Relaxed structures from a DFT study of interstitial Na at the I3 (T2) stacking fault on (0001) in Ge (P63/mmc)

They can include metastable forms, forms that only their symmetry keeps from distorting, and reference structures, such as a clean host or a free molecule. Many lattices were held, and may come from another functional. Learned potentials proposed many of the starting structures, and made any amorphous part.

A periodic cell with the fault and a point defect at one site (192 Ge and 1 Na atoms, charge +1), relaxed in r2SCAN:
193
Lattice="11.9986 -6.9274 0 0 13.8548 0 0 0 26.3789" pbc="T T T"
Ge 6 -3.464 0.023
Ge 10 -3.464 0.023
Ge 0.001 0 0.023
Ge 4 0 0.023
Ge 8 0 0.023
Ge 2 3.464 0.023
Ge 6 3.464 0.022
Ge 9.999 3.464 0.023
Ge 0.001 6.927 0.023
Ge 4 6.927 0.023
Ge 8 6.927 0.023
Ge 2.001 10.392 0.023
Ge 6.001 -3.463 2.494
Ge 10.001 -3.464 2.493
Ge 0.002 0 2.493
Ge 4.001 0 2.493
Ge 8.001 0 2.493
Ge 2.001 3.464 2.493
Ge 6.001 3.464 2.493
Ge 10 3.464 2.493
Ge 0.001 6.927 2.493
Ge 4.001 6.928 2.492
Ge 8.001 6.927 2.493
Ge 2.002 10.392 2.493
Ge 10 -5.773 3.321
Ge 4 -2.309 3.322
Ge 8 -2.31 3.319
Ge 2 1.154 3.32
Ge 6 1.154 3.319
Ge 9.999 1.155 3.319
Ge 0.001 4.618 3.321
Ge 3.999 4.618 3.319
Ge 8 4.618 3.321
Ge 2.001 8.082 3.319
Ge 6 8.081 3.319
Ge 0.001 11.545 3.32
Ge 10 -5.774 5.791
Ge 4.001 -2.31 5.793
Ge 8.002 -2.309 5.789
Ge 2.001 1.154 5.791
Ge 6 1.152 5.789
Ge 9.998 1.155 5.789
Ge 0.001 4.618 5.792
Ge 3.999 4.618 5.789
Ge 8 4.617 5.792
Ge 2.002 8.083 5.789
Ge 6.001 8.08 5.789
Ge 0.001 11.545 5.791
Ge 6.004 -3.465 6.614
Ge 10.001 -3.465 6.62
Ge 0.002 0 6.619
Ge 4.001 0 6.619
Ge 8.001 0 6.619
Ge 2.002 3.463 6.619
Ge 5.998 3.462 6.613
Ge 10.001 3.464 6.619
Ge 0.002 6.931 6.613
Ge 4.001 6.927 6.619
Ge 8.002 6.928 6.62
Ge 2.001 10.391 6.62
Ge 6.009 -3.469 9.085
Ge 9.997 -3.464 9.093
Ge 0 -0.001 9.093
Ge 4.002 0.001 9.093
Ge 8 -0.001 9.091
Ge 2.003 3.464 9.093
Ge 5.991 3.457 9.084
Ge 10 3.46 9.093
Ge 0.001 6.937 9.084
Ge 4 6.927 9.091
Ge 7.997 6.928 9.093
Ge 2 10.388 9.093
Ge 4.007 -2.315 9.896
Ge 7.999 -2.309 9.92
Ge 1.998 1.153 9.918
Ge 6 1.152 9.919
Ge 9.997 1.153 9.919
Ge 0 4.627 9.896
Ge 3.999 4.619 9.919
Ge 7.99 4.612 9.896
Ge 2.001 8.08 9.919
Ge 5.998 8.08 9.92
Ge 10 8.08 9.919
Ge 0 11.546 9.919
Ge 4.067 -2.348 12.342
Ge 7.931 4.579 12.341
Ge 0 4.695 12.341
Ge 9.985 -5.766 12.373
Ge 8.006 -2.311 12.371
Ge 5.994 1.148 12.371
Ge 2.011 1.16 12.372
Ge 9.996 1.16 12.371
Ge 3.992 4.616 12.371
Ge 2.003 8.088 12.371
Ge 6.003 8.076 12.371
Ge 0 11.53 12.373
Ge 11.997 -4.515 13.173
Ge 6.017 -1.154 13.21
Ge 9.988 -1.141 13.21
Ge 4.005 2.312 13.21
Ge 7.991 2.292 13.209
Ge 9.907 5.719 13.173
Ge 2.01 5.786 13.209
Ge 5.98 5.774 13.21
Ge -0.001 9.227 13.21
Ge 4.006 9.22 13.21
Ge 7.991 9.24 13.211
Ge 2.089 12.646 13.174
Na 11.997 6.926 14.453
Ge 11.996 -4.513 15.724
Ge 6.016 -1.154 15.685
Ge 9.987 -1.141 15.685
Ge 4.004 2.312 15.684
Ge 7.99 2.291 15.685
Ge 11.997 2.3 15.684
Ge 9.906 5.719 15.724
Ge 2.009 5.787 15.685
Ge 5.979 5.774 15.685
Ge 4.005 9.22 15.685
Ge 7.99 9.24 15.685
Ge 2.09 12.645 15.724
Ge 9.985 -5.766 16.523
Ge 8.006 -2.31 16.524
Ge 5.994 1.148 16.524
Ge 2.011 1.161 16.523
Ge 9.995 1.161 16.524
Ge 3.991 4.616 16.523
Ge 2.002 8.089 16.524
Ge 6.002 8.075 16.524
Ge -0.001 11.53 16.524
Ge 4.068 -2.349 16.554
Ge 7.93 4.578 16.553
Ge 0 4.697 16.554
Ge 7.997 -2.309 18.975
Ge 11.996 -2.301 18.999
Ge 1.996 1.152 18.977
Ge 5.997 1.152 18.975
Ge 9.994 1.153 18.975
Ge 3.996 4.619 18.975
Ge 7.988 4.612 18.999
Ge 11.996 4.619 18.978
Ge 1.999 8.081 18.975
Ge 5.995 8.08 18.975
Ge 9.997 8.08 18.977
Ge 4.005 11.54 18.999
Ge 9.994 -3.463 19.802
Ge 3.999 0.001 19.802
Ge 7.997 -0.001 19.803
Ge 11.996 0.01 19.81
Ge 2 3.464 19.802
Ge 5.988 3.458 19.81
Ge 9.997 3.46 19.802
Ge 3.997 6.927 19.803
Ge 7.995 6.928 19.802
Ge 11.996 6.927 19.802
Ge 1.997 10.388 19.802
Ge 6.007 10.385 19.811
Ge 6.002 -3.465 22.281
Ge 9.999 -3.464 22.276
Ge -0.001 0 22.275
Ge 3.999 0 22.276
Ge 7.999 0 22.276
Ge 1.999 3.463 22.275
Ge 5.996 3.462 22.281
Ge 9.999 3.464 22.276
Ge 0 6.931 22.281
Ge 3.999 6.927 22.276
Ge 7.999 6.928 22.276
Ge 1.999 10.392 22.276
Ge 9.997 -5.773 23.104
Ge 3.999 -2.31 23.103
Ge 7.999 -2.309 23.106
Ge 1.998 1.154 23.104
Ge 5.998 1.152 23.106
Ge 9.996 1.155 23.106
Ge -0.001 4.619 23.102
Ge 3.997 4.618 23.105
Ge 7.997 4.617 23.102
Ge 11.997 4.618 23.104
Ge 2 8.083 23.106
Ge 5.998 8.08 23.106
Ge 9.999 -5.773 25.574
Ge 3.999 -2.31 25.573
Ge 8 -2.31 25.576
Ge 1.999 1.154 25.574
Ge 5.999 1.153 25.575
Ge 9.998 1.155 25.576
Ge 0 4.618 25.573
Ge 3.999 4.618 25.575
Ge 7.999 4.618 25.573
Ge 2 8.082 25.576
Ge 5.999 8.081 25.576
Ge 0 11.545 25.574

A periodic cell with the fault and a point defect at one site (192 Ge and 1 Na atoms, charge +1), relaxed in r2SCAN:
193
Lattice="11.9986 -6.9274 0 0 13.8548 0 0 0 26.3789" pbc="T T T"
Ge 10 -3.472 0.023
Ge 4.001 -0.007 0.024
Ge 8.001 -0.008 0.023
Ge 2.001 3.456 0.024
Ge 6 3.455 0.023
Ge 10 3.456 0.024
Ge 0.002 6.919 0.023
Ge 3.999 6.919 0.024
Ge 8 6.92 0.023
Ge 2.001 10.383 0.023
Ge 6 10.383 0.024
Ge 0.001 13.848 0.024
Ge 9.999 -3.472 2.493
Ge 3.999 -0.007 2.494
Ge 7.999 -0.008 2.494
Ge 2 3.456 2.494
Ge 5.998 3.455 2.493
Ge 9.999 3.457 2.493
Ge 0 6.919 2.493
Ge 3.998 6.919 2.493
Ge 7.999 6.92 2.494
Ge 1.999 10.384 2.494
Ge 5.999 10.383 2.493
Ge 0 13.848 2.494
Ge 7.998 -2.318 3.319
Ge 1.999 1.147 3.321
Ge 5.998 1.146 3.322
Ge 9.999 1.147 3.319
Ge -0.001 4.61 3.321
Ge 3.998 4.61 3.321
Ge 7.997 4.61 3.319
Ge 11.997 4.611 3.32
Ge 1.998 8.074 3.322
Ge 5.997 8.074 3.32
Ge 9.997 8.074 3.322
Ge 3.999 11.538 3.319
Ge 7.998 -2.318 5.789
Ge 11.997 -2.316 5.791
Ge 1.997 1.148 5.791
Ge 5.998 1.147 5.793
Ge 9.998 1.148 5.789
Ge 3.997 4.611 5.791
Ge 7.996 4.609 5.789
Ge 11.995 4.612 5.789
Ge 1.998 8.076 5.793
Ge 5.995 8.075 5.789
Ge 9.996 8.074 5.793
Ge 3.999 11.54 5.789
Ge 9.998 -3.47 6.62
Ge 3.997 -0.006 6.62
Ge 8.001 -0.009 6.614
Ge 11.997 -0.007 6.619
Ge 1.998 3.457 6.621
Ge 5.997 3.458 6.619
Ge 9.998 3.457 6.619
Ge 3.998 6.92 6.62
Ge 7.994 6.919 6.614
Ge 1.999 10.388 6.614
Ge 5.998 10.385 6.618
Ge -0.001 13.849 6.619
Ge 9.995 -3.468 9.093
Ge 3.996 -0.009 9.094
Ge 8.006 -0.011 9.084
Ge 11.994 -0.005 9.093
Ge 1.997 3.457 9.095
Ge 5.999 3.46 9.093
Ge 9.996 3.458 9.091
Ge 4 6.922 9.093
Ge 7.987 6.916 9.084
Ge 11.997 6.918 9.093
Ge 1.998 10.396 9.084
Ge 5.998 10.386 9.091
Ge 7.995 -2.316 9.92
Ge 11.997 -2.316 9.919
Ge 1.996 1.149 9.92
Ge 6.005 1.143 9.895
Ge 9.997 1.15 9.919
Ge 3.995 4.611 9.919
Ge 7.997 4.611 9.92
Ge 11.994 4.611 9.92
Ge 1.997 8.085 9.896
Ge 5.996 8.078 9.92
Ge 9.987 8.071 9.895
Ge 3.999 11.539 9.92
Ge 6.067 1.109 12.34
Ge 9.931 8.038 12.341
Ge 1.999 8.154 12.341
Ge 4.001 -2.307 12.372
Ge 8.003 -2.319 12.372
Ge 11.985 -2.307 12.373
Ge 1.999 1.134 12.374
Ge 10.004 1.149 12.371
Ge 4.012 4.62 12.373
Ge 7.993 4.609 12.372
Ge 11.994 4.62 12.371
Ge 5.991 8.077 12.371
Ge 11.906 -4.676 13.173
Ge 6.005 -1.177 13.21
Ge 9.991 -1.155 13.211
Ge 4.09 2.25 13.173
Ge 8.015 2.306 13.209
Ge 11.987 2.318 13.21
Ge 6.004 5.773 13.211
Ge 9.99 5.752 13.21
Ge 1.999 5.872 13.173
Ge 4.008 9.245 13.21
Ge 7.98 9.233 13.21
Ge 1.998 12.686 13.211
Na 2 3.456 14.452
Ge 11.906 -4.676 15.724
Ge 6.006 -1.177 15.686
Ge 9.991 -1.156 15.685
Ge 4.091 2.25 15.723
Ge 8.016 2.306 15.685
Ge 11.987 2.318 15.686
Ge 6.006 5.772 15.685
Ge 9.991 5.752 15.686
Ge 1.999 5.873 15.724
Ge 4.009 9.246 15.686
Ge 7.981 9.233 15.686
Ge 1.999 12.685 15.685
Ge 4.003 -2.308 16.524
Ge 8.004 -2.32 16.524
Ge 11.986 -2.307 16.524
Ge 2 1.134 16.522
Ge 10.005 1.149 16.524
Ge 4.013 4.62 16.523
Ge 7.995 4.609 16.524
Ge 11.995 4.62 16.524
Ge 5.992 8.077 16.524
Ge 6.068 1.109 16.555
Ge 9.931 8.038 16.556
Ge 1.999 8.155 16.555
Ge 7.998 -2.316 18.976
Ge 1.999 1.149 18.976
Ge 6.007 1.143 19
Ge 9.999 1.15 18.976
Ge 0.001 4.612 18.978
Ge 3.998 4.611 18.977
Ge 7.999 4.61 18.976
Ge 11.997 4.611 18.976
Ge 2 8.086 19
Ge 5.999 8.078 18.976
Ge 9.99 8.071 19.001
Ge 4.001 11.539 18.976
Ge 9.998 -3.468 19.803
Ge 3.999 -0.009 19.802
Ge 8.009 -0.011 19.812
Ge 11.997 -0.004 19.802
Ge 2 3.457 19.801
Ge 6.001 3.46 19.803
Ge 9.999 3.458 19.804
Ge 4.003 6.923 19.802
Ge 7.991 6.916 19.812
Ge 2 10.396 19.812
Ge 6.001 10.386 19.803
Ge 0.001 13.846 19.803
Ge 10.001 -3.47 22.276
Ge 4 -0.006 22.276
Ge 8.005 -0.008 22.282
Ge 2.002 3.457 22.275
Ge 6.001 3.457 22.276
Ge 10.001 3.457 22.277
Ge 0.002 6.921 22.276
Ge 4.001 6.92 22.276
Ge 7.997 6.918 22.282
Ge 2.002 10.388 22.282
Ge 6.001 10.385 22.276
Ge 0.002 13.849 22.277
Ge 8 -2.318 23.107
Ge 2 1.148 23.105
Ge 6.001 1.147 23.102
Ge 10.002 1.148 23.107
Ge 0.001 4.611 23.104
Ge 4 4.611 23.104
Ge 7.999 4.609 23.107
Ge 2.001 8.076 23.103
Ge 5.998 8.076 23.106
Ge 9.999 8.075 23.103
Ge 0 11.539 23.107
Ge 4.002 11.54 23.106
Ge 7.999 -2.318 25.576
Ge 2 1.147 25.575
Ge 6 1.146 25.573
Ge 10 1.146 25.576
Ge 0.001 4.609 25.574
Ge 4 4.61 25.575
Ge 7.999 4.609 25.577
Ge 2 8.074 25.574
Ge 5.998 8.073 25.576
Ge 9.999 8.073 25.574
Ge 0 11.538 25.576
Ge 4 11.539 25.576

A periodic cell with the fault and a point defect at one site (192 Ge and 1 Na atoms, charge +1), relaxed in r2SCAN:
193
Lattice="11.9986 -6.9274 0 0 13.8548 0 0 0 26.3789" pbc="T T T"
Ge 9.982 -3.464 0.023
Ge 8.008 -0.005 0.024
Ge 11.991 0.017 0.023
Ge 10.018 3.463 0.023
Ge 4 6.937 0.024
Ge 8.008 6.944 0.023
Ge 11.99 6.923 0.023
Ge 1.991 10.377 0.023
Ge 6.01 10.376 0.023
Na 4.005 2.312 1.263
Ge 9.982 -3.464 2.493
Ge 4 -0.106 2.529
Ge 8.008 -0.005 2.493
Ge 11.991 0.017 2.493
Ge 1.908 3.518 2.529
Ge 6.094 3.518 2.53
Ge 10.018 3.463 2.493
Ge 4 6.938 2.493
Ge 8.008 6.944 2.493
Ge 11.99 6.923 2.493
Ge 1.991 10.376 2.493
Ge 6.01 10.376 2.493
Ge 10.002 -5.766 3.336
Ge 7.991 -2.309 3.336
Ge 1.986 1.147 3.332
Ge 6.013 1.147 3.333
Ge 9.994 1.161 3.336
Ge 3.999 4.634 3.333
Ge 1.995 8.075 3.336
Ge 6.002 8.074 3.337
Ge 0.008 11.545 3.336
Ge 11.93 -2.269 3.367
Ge 8.068 4.658 3.367
Ge 4 11.467 3.366
Ge 9.999 -5.771 5.807
Ge 7.997 -2.31 5.807
Ge 11.989 -2.304 5.83
Ge 1.998 1.153 5.805
Ge 6.001 1.154 5.805
Ge 9.998 1.156 5.807
Ge 3.999 4.62 5.805
Ge 8.009 4.624 5.83
Ge 1.998 8.08 5.807
Ge 6 8.08 5.807
Ge 0.002 11.545 5.807
Ge 4 11.535 5.83
Ge 9.993 -3.465 6.644
Ge -0.001 -0.001 6.635
Ge 4 0 6.632
Ge 8.001 -0.001 6.636
Ge 2 3.464 6.632
Ge 6.001 3.464 6.631
Ge 10.007 3.462 6.645
Ge -0.001 6.935 6.645
Ge 4 6.929 6.636
Ge 8.002 6.935 6.645
Ge 1.996 10.387 6.644
Ge 6.006 10.386 6.645
Ge 9.996 -3.465 9.116
Ge 0 0 9.109
Ge 3.999 -0.001 9.107
Ge 7.999 0 9.11
Ge 1.999 3.463 9.107
Ge 5.999 3.464 9.107
Ge 10.001 3.463 9.116
Ge -0.001 6.929 9.116
Ge 3.999 6.927 9.11
Ge 7.999 6.929 9.116
Ge 1.998 10.389 9.116
Ge 6.001 10.389 9.116
Ge 9.999 -5.774 9.938
Ge 7.997 -2.309 9.938
Ge 11.997 -2.31 9.933
Ge 1.999 1.153 9.931
Ge 5.998 1.154 9.931
Ge 9.996 1.153 9.938
Ge 3.998 4.617 9.931
Ge 7.998 4.617 9.933
Ge 1.999 8.08 9.938
Ge 5.997 8.08 9.938
Ge -0.001 11.546 9.938
Ge 3.998 11.544 9.933
Ge 10 -5.773 12.388
Ge 4 -2.308 12.385
Ge 7.999 -2.308 12.389
Ge 2 1.155 12.384
Ge 5.999 1.155 12.384
Ge 9.998 1.154 12.389
Ge 0.001 4.618 12.385
Ge 4 4.617 12.384
Ge 7.998 4.618 12.385
Ge 2 8.081 12.389
Ge 5.999 8.081 12.389
Ge 0 11.547 12.388
Ge 7.998 -4.619 13.21
Ge 2 -1.154 13.21
Ge 5.998 -1.154 13.21
Ge 9.999 -1.156 13.21
Ge 0 2.309 13.21
Ge 3.999 2.308 13.209
Ge 7.997 2.308 13.21
Ge 2 5.771 13.21
Ge 5.998 5.771 13.21
Ge 9.997 5.771 13.21
Ge -0.001 9.236 13.21
Ge 3.999 9.237 13.21
Ge 7.998 -4.619 15.686
Ge 2 -1.154 15.685
Ge 5.998 -1.154 15.685
Ge 9.999 -1.156 15.685
Ge 0 2.309 15.685
Ge 3.999 2.308 15.685
Ge 7.997 2.309 15.685
Ge 2 5.771 15.685
Ge 5.998 5.771 15.685
Ge 9.997 5.772 15.685
Ge -0.001 9.236 15.685
Ge 3.999 9.237 15.685
Ge 10 -5.773 16.507
Ge 3.999 -2.308 16.51
Ge 7.999 -2.308 16.507
Ge 2 1.155 16.511
Ge 5.999 1.155 16.511
Ge 9.998 1.154 16.507
Ge 0.001 4.618 16.51
Ge 3.999 4.617 16.511
Ge 7.998 4.618 16.51
Ge 2 8.081 16.507
Ge 5.998 8.081 16.507
Ge 0 11.547 16.507
Ge 9.999 -5.774 18.957
Ge 7.997 -2.309 18.957
Ge 11.997 -2.31 18.962
Ge 1.998 1.154 18.963
Ge 5.997 1.154 18.963
Ge 9.996 1.153 18.957
Ge 3.998 4.617 18.963
Ge 7.998 4.618 18.962
Ge 1.999 8.08 18.957
Ge 5.997 8.08 18.957
Ge -0.001 11.546 18.957
Ge 3.998 11.545 18.962
Ge 9.996 -3.465 19.779
Ge 0 0 19.786
Ge 3.999 0 19.788
Ge 7.998 0 19.785
Ge 11.997 0.002 19.779
Ge 1.999 3.464 19.788
Ge 5.999 3.463 19.788
Ge 10.001 3.463 19.779
Ge 3.999 6.927 19.785
Ge 7.999 6.929 19.779
Ge 1.997 10.389 19.779
Ge 6 10.389 19.779
Ge 9.993 -3.465 22.251
Ge -0.001 0 22.26
Ge 4 0 22.263
Ge 8.001 -0.001 22.259
Ge 11.997 0.008 22.251
Ge 2 3.464 22.263
Ge 6 3.464 22.263
Ge 10.006 3.462 22.25
Ge 4 6.929 22.259
Ge 8.001 6.935 22.251
Ge 1.995 10.387 22.251
Ge 6.005 10.386 22.251
Ge 9.999 -5.771 23.088
Ge 7.997 -2.31 23.088
Ge 11.989 -2.304 23.065
Ge 1.998 1.154 23.09
Ge 6 1.154 23.09
Ge 9.998 1.156 23.088
Ge 4 4.62 23.09
Ge 8.008 4.624 23.065
Ge 1.998 8.08 23.088
Ge 6 8.08 23.088
Ge 0.002 11.545 23.088
Ge 4 11.535 23.065
Ge 11.931 -2.27 25.529
Ge 8.067 4.658 25.528
Ge 4 11.467 25.529
Ge 10.002 -5.766 25.559
Ge 7.991 -2.31 25.559
Ge 1.986 1.147 25.563
Ge 6.013 1.146 25.563
Ge 9.994 1.161 25.559
Ge 3.999 4.634 25.562
Ge 1.996 8.075 25.559
Ge 6.002 8.074 25.559
Ge 0.007 11.545 25.559
Ge 4 -0.105 26.366
Ge 1.909 3.517 26.366
Ge 6.093 3.518 26.366

A periodic cell with the fault and a point defect at one site (192 Ge and 1 Na atoms, charge +1), relaxed in r2SCAN:
193
Lattice="11.9986 -6.9274 0 0 13.8548 0 0 0 26.3789" pbc="T T T"
Ge 6.007 -3.461 0.024
Ge 9.989 -3.439 0.023
Ge 8.016 0.007 0.023
Ge 11.987 -0.008 0.023
Ge 1.999 3.481 0.024
Ge 6.007 3.488 0.023
Ge 9.99 3.466 0.024
Ge 4.008 6.92 0.023
Ge 7.979 6.934 0.023
Na 1.994 -1.146 1.263
Ge 11.903 -6.865 2.531
Ge 6.007 -3.461 2.493
Ge 9.989 -3.439 2.493
Ge 8.016 0.007 2.493
Ge 11.987 -0.008 2.493
Ge 4.09 0.061 2.53
Ge 1.999 3.481 2.493
Ge 6.007 3.488 2.493
Ge 9.99 3.467 2.493
Ge 4.008 6.92 2.493
Ge 7.979 6.934 2.493
Ge 1.999 10.292 2.53
Ge 4.011 -2.31 3.333
Ge 7.993 -2.295 3.337
Ge 11.993 -2.309 3.336
Ge 1.997 1.178 3.334
Ge 10.004 1.162 3.336
Ge 4.002 4.619 3.336
Ge 8.002 4.632 3.337
Ge 11.983 4.618 3.333
Ge 5.989 8.089 3.336
Ge 9.927 -5.725 3.367
Ge 6.065 1.201 3.367
Ge 1.997 8.01 3.366
Ge 9.987 -5.76 5.83
Ge 4 -2.303 5.805
Ge 7.997 -2.3 5.807
Ge 11.996 -2.304 5.807
Ge 1.998 1.163 5.806
Ge 6.007 1.167 5.83
Ge 10 1.161 5.807
Ge 4 4.623 5.807
Ge 7.999 4.627 5.807
Ge 11.996 4.624 5.806
Ge 1.998 8.078 5.83
Ge 5.995 8.088 5.807
Ge 6 -3.457 6.636
Ge 9.997 -3.449 6.645
Ge -0.001 0.008 6.632
Ge 4 0.008 6.632
Ge 8.006 0.005 6.645
Ge 11.993 0.002 6.645
Ge 2 3.473 6.636
Ge 6.001 3.478 6.645
Ge 9.997 3.47 6.636
Ge 4.004 6.929 6.645
Ge 7.991 6.932 6.645
Ge 2 10.398 6.632
Ge 5.999 -3.458 9.11
Ge 9.998 -3.456 9.116
Ge -0.001 0.006 9.107
Ge 3.999 0.006 9.108
Ge 8.001 0.005 9.116
Ge 11.997 0.004 9.116
Ge 2 3.469 9.11
Ge 6 3.471 9.117
Ge 9.999 3.47 9.11
Ge 4.001 6.931 9.116
Ge 7.996 6.932 9.116
Ge 2 10.396 9.108
Ge 9.997 -5.768 9.934
Ge 3.998 -2.304 9.932
Ge 7.997 -2.304 9.938
Ge 1.998 1.159 9.932
Ge 5.999 1.159 9.934
Ge 9.998 1.161 9.938
Ge 0 4.622 9.938
Ge 3.998 4.622 9.938
Ge 7.999 4.623 9.938
Ge 1.999 8.087 9.934
Ge 5.998 8.088 9.938
Ge -0.001 11.551 9.932
Ge 10.001 -5.768 12.385
Ge 4 -2.303 12.384
Ge 7.999 -2.304 12.389
Ge 2.001 1.159 12.384
Ge 5.999 1.16 12.385
Ge 10 1.161 12.389
Ge 0.002 4.623 12.389
Ge 4 4.623 12.389
Ge 8.001 4.623 12.389
Ge 2.001 8.088 12.385
Ge 6 8.089 12.389
Ge 0.002 11.552 12.384
Ge 8 -4.614 13.21
Ge 2 -1.149 13.21
Ge 5.998 -1.149 13.21
Ge 9.999 -1.15 13.21
Ge 0.001 2.313 13.21
Ge 3.999 2.313 13.21
Ge 7.998 2.313 13.21
Ge 2 5.779 13.21
Ge 5.999 5.778 13.21
Ge 10 5.778 13.21
Ge 0.001 9.243 13.21
Ge 3.999 9.243 13.21
Ge 8.001 -4.614 15.685
Ge 2 -1.15 15.686
Ge 5.998 -1.15 15.686
Ge 9.999 -1.15 15.686
Ge 0.001 2.313 15.686
Ge 3.999 2.313 15.686
Ge 7.998 2.313 15.685
Ge 2 5.779 15.685
Ge 5.999 5.778 15.686
Ge 10 5.777 15.686
Ge 0.001 9.243 15.686
Ge 3.999 9.243 15.686
Ge 10.001 -5.768 16.51
Ge 4 -2.303 16.511
Ge 7.999 -2.304 16.507
Ge 2.001 1.159 16.512
Ge 5.999 1.16 16.51
Ge 10 1.161 16.507
Ge 0.002 4.623 16.507
Ge 4 4.623 16.507
Ge 8.001 4.623 16.507
Ge 2.001 8.088 16.51
Ge 6 8.089 16.507
Ge 0.002 11.552 16.511
Ge 9.998 -5.768 18.962
Ge 3.999 -2.304 18.964
Ge 7.997 -2.305 18.958
Ge 1.999 1.159 18.964
Ge 5.999 1.159 18.962
Ge 9.999 1.161 18.957
Ge 0 4.622 18.957
Ge 3.998 4.622 18.957
Ge 8 4.623 18.958
Ge 1.999 8.087 18.962
Ge 5.998 8.088 18.957
Ge 0 11.551 18.964
Ge 5.999 -3.458 19.786
Ge 9.998 -3.456 19.779
Ge -0.001 0.006 19.789
Ge 4 0.006 19.789
Ge 8.002 0.005 19.779
Ge 11.997 0.004 19.779
Ge 2 3.469 19.786
Ge 6 3.471 19.779
Ge 9.999 3.469 19.785
Ge 4.001 6.931 19.779
Ge 7.996 6.932 19.779
Ge 2 10.396 19.788
Ge 6 -3.458 22.26
Ge 9.997 -3.45 22.251
Ge 0 0.007 22.264
Ge 4 0.007 22.264
Ge 8.006 0.005 22.251
Ge 11.994 0.002 22.251
Ge 2 3.472 22.26
Ge 6.002 3.478 22.251
Ge 9.998 3.47 22.259
Ge 4.004 6.929 22.251
Ge 7.992 6.932 22.251
Ge 2 10.398 22.263
Ge 9.988 -5.761 23.065
Ge 4 -2.303 23.091
Ge 7.997 -2.301 23.088
Ge 11.996 -2.305 23.088
Ge 1.999 1.163 23.091
Ge 6.008 1.166 23.066
Ge 10 1.16 23.088
Ge 4 4.623 23.088
Ge 7.999 4.627 23.088
Ge 11.996 4.624 23.09
Ge 1.999 8.078 23.065
Ge 5.996 8.088 23.088
Ge 9.928 -5.726 25.529
Ge 6.064 1.201 25.529
Ge 1.997 8.011 25.529
Ge 4.011 -2.31 25.563
Ge 7.993 -2.295 25.559
Ge 11.993 -2.309 25.559
Ge 1.997 1.177 25.563
Ge 10.005 1.162 25.559
Ge 4.002 4.618 25.559
Ge 8.002 4.632 25.559
Ge 11.983 4.618 25.563
Ge 5.989 8.089 25.559
Ge 11.904 -6.865 26.366
Ge 4.09 0.06 26.367
Ge 1.999 10.292 26.367
